Relaxed surfaces of Cu7Sb (P21/m)

Miller indices refer to the conventional cell with roughly a = 10.7 Å, b = 4.3 Å, c = 4.6 Å, beta = 90.7°. A slab's termination, or an adsorbate's site, needn't be the most stable one. Unless it was free, the lattice is the bulk crystal's, which may come from another functional.

A (100) slab (14 Cu and 2 Sb atoms), relaxed in r2SCAN with the first 8 atoms held:
16
Lattice="4.2215 0 0 0 4.5065 0 0 0 23.7223" pbc="T T F"
Cu 1.055 0.823 9.87
Cu 3.166 3.823 9.901
Cu 3.166 1.554 11.137
Cu 1.055 3.07 11.121
Cu 1.055 0.801 12.356
Cu 3.166 3.801 12.387
Cu 3.166 1.56 13.628
Cu 1.055 3.059 13.607
Sb 3.166 3.785 7.054
Cu 1.055 0.778 7.484
Cu 3.166 1.585 8.595
Cu 1.055 3.046 8.618
Cu 3.166 3.807 14.957
Sb 1.055 0.865 15.256
Cu 3.166 1.828 16.349
Cu 1.055 3.12 16.358
